Relaxed surfaces of PdPt3Pb4 (P-3m1)

Miller indices refer to the conventional cell with roughly a = 4.3 Å, c = 11.0 Å. A slab's termination, or an adsorbate's site, needn't be the most stable one. Unless it was free, the lattice is the bulk crystal's, which may come from another functional.

A (10-10) slab with H added as an adsorbate (HPb24Pd6Pt18), relaxed in r2SCAN with the first 28 atoms held:
49
Lattice="8.6137 0 0 0 11.0712 0 0 0 24.3663" pbc="T T F"
Pb 0 4.148 6.039
Pb 4.307 4.148 6.039
Pb 0 9.621 6.069
Pb 4.307 9.621 6.069
Pd 2.153 0.001 7.283
Pd 6.46 0.001 7.283
Pt 2.153 2.771 7.312
Pt 6.46 2.771 7.312
Pt 2.153 5.547 7.278
Pt 6.46 5.547 7.278
Pt 2.153 8.285 7.292
Pt 6.46 8.285 7.292
Pb 0 1.374 8.425
Pb 4.307 1.374 8.425
Pb 0 6.907 8.453
Pb 4.307 6.907 8.453
Pb 2.153 4.151 9.701
Pb 6.46 4.151 9.701
Pb 2.153 9.676 9.691
Pb 6.46 9.676 9.691
Pd 0 0 10.933
Pd 4.307 0 10.933
Pt 0 2.76 10.923
Pt 4.307 2.76 10.923
Pt 0 5.536 10.933
Pt 4.307 5.536 10.933
Pt 0 8.311 10.944
Pt 4.307 8.311 10.944
Pb 2.153 1.383 12.169
Pb 6.46 1.398 12.168
Pb 2.153 6.939 12.174
Pb 6.46 6.912 12.158
Pb -0.001 4.16 13.407
Pb 4.307 4.16 13.407
Pb 4.319 9.682 13.445
Pb 8.601 9.682 13.445
Pt 2.153 2.776 14.56
Pt 6.46 2.779 14.576
Pt 2.153 5.525 14.572
Pt 6.46 5.508 14.591
Pt 6.46 8.287 14.573
Pd 6.46 11.062 14.594
Pd 2.153 0.008 14.677
Pt 2.153 8.278 14.705
H 2.153 9.608 15.728
Pb 4.316 1.487 15.813
Pb 8.605 1.487 15.813
Pb 4.327 6.851 15.861
Pb 8.593 6.851 15.861

A (10-10) slab with H added as an adsorbate (HPb24Pd6Pt18), relaxed in r2SCAN with the first 28 atoms held:
49
Lattice="8.6137 0 0 0 11.0712 0 0 0 24.3663" pbc="T T F"
Pb 0 4.148 6.039
Pb 4.307 4.148 6.039
Pb 0 9.621 6.069
Pb 4.307 9.621 6.069
Pd 2.153 0.001 7.283
Pd 6.46 0.001 7.283
Pt 2.153 2.771 7.312
Pt 6.46 2.771 7.312
Pt 2.153 5.547 7.278
Pt 6.46 5.547 7.278
Pt 2.153 8.285 7.292
Pt 6.46 8.285 7.292
Pb 0 1.374 8.425
Pb 4.307 1.374 8.425
Pb 0 6.907 8.453
Pb 4.307 6.907 8.453
Pb 2.153 4.151 9.701
Pb 6.46 4.151 9.701
Pb 2.153 9.676 9.691
Pb 6.46 9.676 9.691
Pd 0 0 10.933
Pd 4.307 0 10.933
Pt 0 2.76 10.923
Pt 4.307 2.76 10.923
Pt 0 5.536 10.933
Pt 4.307 5.536 10.933
Pt 0 8.311 10.944
Pt 4.307 8.311 10.944
Pb 2.153 1.432 12.179
Pb 6.46 1.406 12.166
Pb 2.153 6.9 12.161
Pb 6.46 6.917 12.156
Pb 0.006 4.169 13.427
Pb 4.301 4.169 13.428
Pb 0.001 9.691 13.43
Pb 4.306 9.691 13.43
Pt 2.153 8.291 14.535
Pd 2.154 0.002 14.553
Pt 6.461 2.787 14.582
Pt 6.461 5.523 14.6
Pt 6.46 8.306 14.55
Pd 6.46 11.061 14.571
Pt 2.153 2.755 14.701
Pt 2.153 5.56 14.737
Pb 4.334 1.393 15.812
Pb 8.586 1.391 15.811
H 2.152 4.155 15.755
Pb 4.335 6.978 15.86
Pb 8.586 6.979 15.86

A (10-10) slab with S added as an adsorbate (Pb24Pd6Pt18S), relaxed in r2SCAN with the first 28 atoms held:
49
Lattice="8.6137 0 0 0 11.0712 0 0 0 24.3663" pbc="T T F"
Pb 0 4.148 6.039
Pb 4.307 4.148 6.039
Pb 0 9.621 6.069
Pb 4.307 9.621 6.069
Pd 2.153 0.001 7.283
Pd 6.46 0.001 7.283
Pt 2.153 2.771 7.312
Pt 6.46 2.771 7.312
Pt 2.153 5.547 7.278
Pt 6.46 5.547 7.278
Pt 2.153 8.285 7.292
Pt 6.46 8.285 7.292
Pb 0 1.374 8.425
Pb 4.307 1.374 8.425
Pb 0 6.907 8.453
Pb 4.307 6.907 8.453
Pb 2.153 4.151 9.701
Pb 6.46 4.151 9.701
Pb 2.153 9.676 9.691
Pb 6.46 9.676 9.691
Pd 0 0 10.933
Pd 4.307 0 10.933
Pt 0 2.76 10.923
Pt 4.307 2.76 10.923
Pt 0 5.536 10.933
Pt 4.307 5.536 10.933
Pt 0 8.311 10.944
Pt 4.307 8.311 10.944
Pb 2.151 1.413 12.178
Pb 6.451 1.389 12.166
Pb 6.453 6.904 12.154
Pb 2.147 6.973 12.234
Pb 4.257 4.151 13.4
Pb 8.585 4.154 13.406
Pb 8.503 9.676 13.433
Pb 4.287 9.646 13.456
Pd 2.149 0.033 14.553
Pt 2.106 2.804 14.606
Pt 6.428 2.765 14.555
Pt 2.111 5.514 14.617
Pt 6.408 5.487 14.565
Pt 6.415 8.253 14.591
Pd 6.399 11.065 14.624
Pt 2.06 8.278 14.735
Pb 4.278 1.508 15.846
Pb 8.588 1.428 15.918
Pb 4.289 6.836 15.888
Pb 8.523 6.8 15.962
S 1.595 9.788 16.43

A (10-10) slab with S added as an adsorbate (Pb24Pd6Pt18S), relaxed in r2SCAN with the first 28 atoms held:
49
Lattice="8.6137 0 0 0 11.0712 0 0 0 24.3663" pbc="T T F"
Pb 0 4.148 6.039
Pb 4.307 4.148 6.039
Pb 0 9.621 6.069
Pb 4.307 9.621 6.069
Pd 2.153 0.001 7.283
Pd 6.46 0.001 7.283
Pt 2.153 2.771 7.312
Pt 6.46 2.771 7.312
Pt 2.153 5.547 7.278
Pt 6.46 5.547 7.278
Pt 2.153 8.285 7.292
Pt 6.46 8.285 7.292
Pb 0 1.374 8.425
Pb 4.307 1.374 8.425
Pb 0 6.907 8.453
Pb 4.307 6.907 8.453
Pb 2.153 4.151 9.701
Pb 6.46 4.151 9.701
Pb 2.153 9.676 9.691
Pb 6.46 9.676 9.691
Pd 0 0 10.933
Pd 4.307 0 10.933
Pt 0 2.76 10.923
Pt 4.307 2.76 10.923
Pt 0 5.536 10.933
Pt 4.307 5.536 10.933
Pt 0 8.311 10.944
Pt 4.307 8.311 10.944
Pb 2.152 1.449 12.221
Pb 6.455 1.408 12.17
Pb 2.151 6.896 12.204
Pb 6.456 6.915 12.158
Pb 4.28 4.174 13.443
Pb 8.567 4.168 13.428
Pb 4.267 9.703 13.415
Pb 8.603 9.697 13.42
Pt 6.431 8.323 14.528
Pd 6.441 11.054 14.548
Pt 6.428 2.783 14.605
Pt 6.431 5.543 14.628
Pt 2.126 8.334 14.574
Pd 2.12 11.057 14.599
Pt 2.138 2.73 14.688
Pt 2.118 5.601 14.698
Pb 4.335 1.366 15.854
Pb 8.533 1.423 15.915
Pb 4.325 7.012 15.898
Pb 8.533 6.998 15.948
S 1.815 4.167 16.503

A (10-10) slab with S added as an adsorbate (Pb24Pd6Pt18S), relaxed in r2SCAN with the first 28 atoms held:
49
Lattice="8.6137 0 0 0 11.0712 0 0 0 24.3663" pbc="T T F"
Pb 0 4.148 6.039
Pb 4.307 4.148 6.039
Pb 0 9.621 6.069
Pb 4.307 9.621 6.069
Pd 2.153 0.001 7.283
Pd 6.46 0.001 7.283
Pt 2.153 2.771 7.312
Pt 6.46 2.771 7.312
Pt 2.153 5.547 7.278
Pt 6.46 5.547 7.278
Pt 2.153 8.285 7.292
Pt 6.46 8.285 7.292
Pb 0 1.374 8.425
Pb 4.307 1.374 8.425
Pb 0 6.907 8.453
Pb 4.307 6.907 8.453
Pb 2.153 4.151 9.701
Pb 6.46 4.151 9.701
Pb 2.153 9.676 9.691
Pb 6.46 9.676 9.691
Pd 0 0 10.933
Pd 4.307 0 10.933
Pt 0 2.76 10.923
Pt 4.307 2.76 10.923
Pt 0 5.536 10.933
Pt 4.307 5.536 10.933
Pt 0 8.311 10.944
Pt 4.307 8.311 10.944
Pb 2.176 1.399 12.167
Pb 6.438 1.399 12.167
Pb 2.161 6.939 12.228
Pb 6.453 6.939 12.228
Pb 0 4.152 13.379
Pb 4.307 4.158 13.421
Pb 0 9.784 13.384
Pb 4.307 9.457 13.573
Pt 2.134 2.757 14.582
Pt 6.479 2.757 14.582
Pd 2.196 11.042 14.564
Pd 6.417 11.042 14.564
Pt 2.18 5.491 14.673
Pt 6.433 5.491 14.673
Pt 1.963 8.243 14.738
Pt 6.651 8.243 14.738
Pb 0 1.361 15.798
Pb 4.307 1.428 15.761
Pb 4.307 6.943 15.847
S 0 8.346 16.099
Pb 0 5.729 16.4
